Relaxed structures from a DFT study of an ordered monolayer of the sulfonic acid C18H38O3S (R-SO3H → RSO3* + H*, R = octadecyl, H* on a surface anion) on bare Cu2O(111)

They can include metastable forms, forms that only their symmetry keeps from distorting, and reference structures, such as a clean host or a free molecule. Many lattices were held, and may come from another functional. Learned potentials proposed many of the starting structures, and made any amorphous part.

A slab (18 C, 16 Cu, 38 H, 11 O and 1 S atoms), relaxed in rev-vdW-DF2 with the first 12 atoms held:
84
Lattice="2.9912 -5.1809 0 2.9912 5.1809 0 0 0 54" pbc="T T F"
O 3.5 1.739 1
Cu 1.951 -2.578 1.627
Cu 3.378 0.077 1.687
Cu 2.124 2.662 1.716
O 3.496 -1.709 2.111
Cu 0.98 -0.497 2.224
O 2.842 -4.786 3.472
Cu 3.041 -1.505 3.914
Cu 1.334 1.229 4.211
Cu 4.325 1.218 4.158
Cu 2.772 3.872 4.252
O 2.842 2.11 4.836
O 2.756 -1.346 5.781
Cu 1.279 -0.487 6.536
Cu 4.243 -0.497 6.534
Cu 2.762 -3.051 6.551
Cu 2.779 2.089 6.674
O 5.751 0.379 7.216
O 2.697 2.128 8.513
Cu 4.148 -2.135 8.947
Cu 4.217 3.033 9.018
Cu 5.686 0.474 9.063
Cu 2.655 0.417 9.207
O 2.7 -1.34 9.84
H 2.767 -1.601 10.821
O 5.417 0.542 10.9
O 1.734 0.908 11.743
S 3.309 -3.991 11.955
O 2.988 -2.558 12.121
H 2.722 3.555 12.617
C 5.713 0.384 13.432
H 4.623 0.546 13.413
C 3.071 4.084 13.522
H 1.176 -1.226 13.568
H 2.59 1.414 14.161
H 3.15 -4.22 14.269
H 4.291 -1.645 14.625
C 2.397 3.483 14.759
C 2.803 2.04 15.048
H 3.899 1.994 15.201
H 2.63 4.106 15.646
H 2.208 -0.614 15.686
H 1.001 1.56 16.155
C 2.099 1.467 16.278
C 2.452 0.009 16.569
H 3.547 -0.082 16.708
H 1.862 -2.635 17.237
H 2.346 2.087 17.163
H 0.641 -0.464 17.658
C 1.737 -0.548 17.799
C 2.097 -1.999 18.114
H 3.192 -2.082 18.26
H 1.973 0.085 18.677
H 4.491 0.545 18.79
H 3.272 2.72 19.198
C 4.367 2.634 19.345
C 4.723 1.183 19.666
H 2.826 -4.083 19.818
H 1.611 -1.91 20.22
H 4.125 -1.453 20.349
H 2.9 0.723 20.74
C 3.995 0.639 20.895
C 4.349 -0.811 21.224
H 5.442 -0.894 21.385
H 4.223 1.28 21.769
H 3.746 -3.445 21.922
H 2.519 -1.266 22.286
C 3.612 -1.348 22.45
C 3.965 -2.796 22.793
H 2.067 2.304 22.96
H 3.833 -0.701 23.321
H 0.383 -0.242 23.512
H 2.13 -3.248 23.847
C 3.222 -3.324 24.02
C 0.587 0.415 24.38
H 1.677 0.341 24.564
H 3.435 -2.668 24.886
H 2.968 2.947 25.106
H 4.726 -0.034 25.419
C 5.815 -0.113 25.602
C 3.187 3.624 25.949
H 1.27 -1.651 26.175
H 3.033 -4.638 26.467
H 2.626 3.261 26.825

A slab (16 Cu and 8 O atoms), relaxed in rev-vdW-DF2 with the first 12 atoms held:
24
Lattice="2.9912 -5.1809 0 2.9912 5.1809 0 0 0 54" pbc="T T F"
O 3.5 1.739 1
Cu 1.951 -2.578 1.627
Cu 3.378 0.077 1.687
Cu 2.124 2.662 1.716
O 3.496 -1.709 2.111
Cu 0.98 -0.497 2.224
O 2.842 -4.786 3.472
Cu 3.041 -1.505 3.914
Cu 1.334 1.229 4.211
Cu 4.325 1.218 4.158
Cu 2.772 3.872 4.252
O 2.842 2.11 4.836
O 2.682 -1.315 5.745
Cu 2.729 -3.075 6.379
Cu 4.192 -0.445 6.415
Cu 1.204 -0.438 6.481
Cu 2.549 2.222 6.689
O 5.676 0.397 7.178
Cu 4.613 1.239 8.524
O 2.071 2.483 8.503
Cu 3.457 -1.878 8.993
Cu 2.176 0.701 9.027
Cu 3.608 3.352 9.082
O 2.068 -0.968 9.747
